Relaxed structures: Pm-3m KZnF3(100) on Pm-3m SrZrO3(100)

1 cell of KZnF3(100) on 1 of SrZrO3(100), with [001] along [010]; the film is strained by +2.6% and +2.6% in the plane and −1.6% along its normal. The learned potential PET-MAD placed the film on the substrate, for up to three pairs of terminations. DFT then relaxed up to 6 Å on each side of the interface, with the rest of the substrate held and the rest of the film rigid, and the same atoms of each slab alone.

The interface (15 F, 5 K, 15 O, 5 Sr, 5 Zn and 5 Zr atoms), relaxed in r2SCAN+rVV10:
50
Lattice="4.1398 0 0 0 4.1398 0 0 0 51.84" pbc="T T F"
O 0.002 2.064 6.833
Zr 2.068 2.065 6.82
O 2.075 4.136 6.833
Sr 4.132 4.134 8.654
O 2.075 2.068 8.774
O 0.004 2.07 10.86
Zr 2.071 2.069 10.865
O 2.084 4.139 10.862
Sr 0 0 12.911
O 2.07 2.07 12.911
O 2.07 0 14.981
O 0 2.07 14.981
Zr 2.07 2.07 14.981
Sr 0 0 17.051
O 2.07 2.07 17.051
O 2.07 0 19.121
O 0 2.07 19.121
Zr 2.07 2.07 19.121
Sr 4.06 0.046 21.168
O 2.127 2.038 21.186
O 0.024 2.019 23.247
O 2.152 4.125 23.25
Zr 2.063 2.072 23.265
Sr 4.033 0.051 25.237
O 2.153 2.031 25.307
F 0.037 2.042 27.248
Zn 2.09 2.062 27.2
F 2.131 4.124 27.249
F 2.101 2.056 29.194
K 0.033 4.126 29.237
F 0.029 2.057 31.176
Zn 2.1 2.057 31.167
F 2.099 4.127 31.176
F 2.1 2.056 33.145
K 0.03 4.126 33.145
F 0.03 2.056 35.13
Zn 2.1 2.056 35.13
F 2.1 4.126 35.13
F 2.1 2.056 37.115
K 0.03 4.126 37.115
F 0.03 2.056 39.1
Zn 2.1 2.056 39.1
F 2.1 4.126 39.1
K 0.027 4.122 41.033
F 2.099 2.056 41.081
F 0.025 2.054 43.022
F 2.097 4.126 43.022
Zn 2.095 2.055 43.079
K 0.028 4.124 44.823
F 2.095 2.056 45.032

The strained slab of Pm-3m KZnF3(100) alone (15 F, 5 K and 5 Zn atoms), relaxed in r2SCAN+rVV10:
25
Lattice="4.1398 0 0 0 4.1398 0 0 0 32" pbc="T T F"
F 0.019 2.063 7.07
Zn 2.089 2.063 7.139
F 2.089 4.133 7.069
K 0.021 4.134 9.019
F 2.091 2.061 9.088
F 0.023 2.06 11.055
Zn 2.093 2.06 11.069
F 2.092 4.13 11.056
F 2.095 2.059 13.041
K 0.025 4.129 13.041
F 0.025 2.059 15.026
Zn 2.095 2.059 15.026
F 2.095 4.129 15.026
F 2.095 2.059 17.011
K 0.025 4.129 17.011
F 0.025 2.059 18.997
Zn 2.095 2.059 18.997
F 2.095 4.129 18.997
K 0.023 4.124 20.93
F 2.095 2.058 20.977
F 0.021 2.057 22.918
F 2.092 4.128 22.918
Zn 2.091 2.058 22.975
K 0.023 4.127 24.719
F 2.091 2.059 24.928

The interface (15 F, 5 K, 15 O, 5 Sr, 5 Zn and 5 Zr atoms), relaxed in r2SCAN+rVV10:
50
Lattice="4.1398 0 0 0 4.1398 0 0 0 51.84" pbc="T T F"
O 2.052 2.053 6.584
Sr 0.012 0.011 6.894
Zr 2.069 2.069 8.609
O 4.137 2.063 8.666
O 2.067 4.137 8.665
O 2.069 2.069 10.741
Sr 0 4.137 10.801
O 2.07 0 12.796
O 0 2.07 12.796
Zr 2.07 2.07 12.796
Sr 0 0 14.866
O 2.07 2.07 14.866
O 2.07 0 16.936
O 0 2.07 16.936
Zr 2.07 2.07 16.936
Sr 0 0 19.006
O 2.07 2.07 19.006
O 2.124 0.002 21.015
O 0.016 2.083 21.112
Zr 2.067 2.065 21.064
O 2.142 2.106 23.145
Sr 4.029 4.08 23.179
O 1.992 0.029 24.863
Zr 2.021 2.034 25.148
O 4.092 2.172 25.414
F 2.029 2.266 27.362
Zn 4.098 2.382 27.439
F 4.096 0.257 27.636
K 2.03 0.27 29.432
F 4.1 2.332 29.416
F 4.099 0.265 31.405
F 2.03 2.337 31.388
Zn 4.1 2.336 31.394
K 2.032 0.266 33.369
F 4.102 2.336 33.369
F 4.102 0.266 35.355
F 2.032 2.336 35.355
Zn 4.102 2.336 35.355
K 2.032 0.266 37.34
F 4.102 2.336 37.34
F 4.102 0.266 39.325
F 2.032 2.336 39.325
Zn 4.102 2.336 39.325
K 2.029 0.261 41.258
F 4.101 2.335 41.305
F 4.099 0.265 43.246
F 2.027 2.333 43.246
Zn 4.097 2.334 43.303
K 2.03 0.263 45.048
F 4.097 2.335 45.256

The interface (15 F, 5 K, 15 O, 5 Sr, 5 Zn and 5 Zr atoms), relaxed in r2SCAN+rVV10:
50
Lattice="4.1398 0 0 0 4.1398 0 0 0 51.84" pbc="T T F"
O 2.052 2.053 6.605
Sr 0.012 0.011 6.916
Zr 2.069 2.069 8.63
O 4.137 2.063 8.687
O 2.067 4.137 8.687
O 2.069 2.069 10.762
Sr 0 4.137 10.822
O 2.07 0 12.818
O 0 2.07 12.818
Zr 2.07 2.07 12.818
Sr 0 0 14.887
O 2.07 2.07 14.887
O 2.07 0 16.957
O 0 2.07 16.957
Zr 2.07 2.07 16.957
Sr 0 0 19.027
O 2.07 2.07 19.027
O 2.1 0.002 21.09
O 0.009 2.073 21.086
Zr 2.072 2.073 21.085
Sr 4.11 0.005 23.223
O 2.083 2.069 23.166
O 2.071 0.002 25.162
Zr 2.062 2.072 25.169
O 4.137 2.072 25.163
K 4.136 4.138 27.337
F 2.068 2.073 27.366
F 2.066 0.003 29.34
Zn 2.066 2.073 29.346
F 4.136 2.072 29.339
K 4.133 0.005 31.319
F 2.066 2.073 31.323
F 2.064 0.005 33.297
Zn 2.064 2.075 33.297
F 4.134 2.075 33.297
K 4.134 0.005 35.282
F 2.064 2.075 35.282
F 2.064 0.005 37.268
Zn 2.064 2.075 37.268
F 4.134 2.075 37.268
K 4.134 0.005 39.253
F 2.064 2.075 39.253
F 2.06 0.006 41.23
Zn 2.061 2.076 41.229
F 4.13 2.074 41.231
F 2.06 2.073 43.207
K 4.129 0.004 43.281
F 2.057 0.008 45.223
Zn 2.055 2.077 45.168
F 4.125 2.074 45.221

The strained slab of Pm-3m KZnF3(100) alone (15 F, 5 K and 5 Zn atoms), relaxed in r2SCAN+rVV10:
25
Lattice="4.1398 0 0 0 4.1398 0 0 0 32" pbc="T T F"
F 2.057 2.077 7.073
K 4.127 0.005 7.281
Zn 2.057 2.077 9.025
F 2.058 0.008 9.08
F 4.128 2.075 9.08
F 2.06 2.076 11.021
K 4.13 0.006 11.069
F 2.061 0.008 13.002
Zn 2.061 2.078 13.002
F 4.131 2.078 13.002
K 4.131 0.008 14.987
F 2.061 2.078 14.987
F 2.061 0.008 16.972
Zn 2.061 2.078 16.972
F 4.131 2.078 16.972
K 4.131 0.008 18.957
F 2.061 2.078 18.957
F 2.057 0.009 20.934
Zn 2.058 2.079 20.933
F 4.127 2.078 20.936
F 2.057 2.077 22.911
K 4.126 0.008 22.986
F 2.054 0.011 24.927
Zn 2.052 2.08 24.873
F 4.122 2.077 24.925
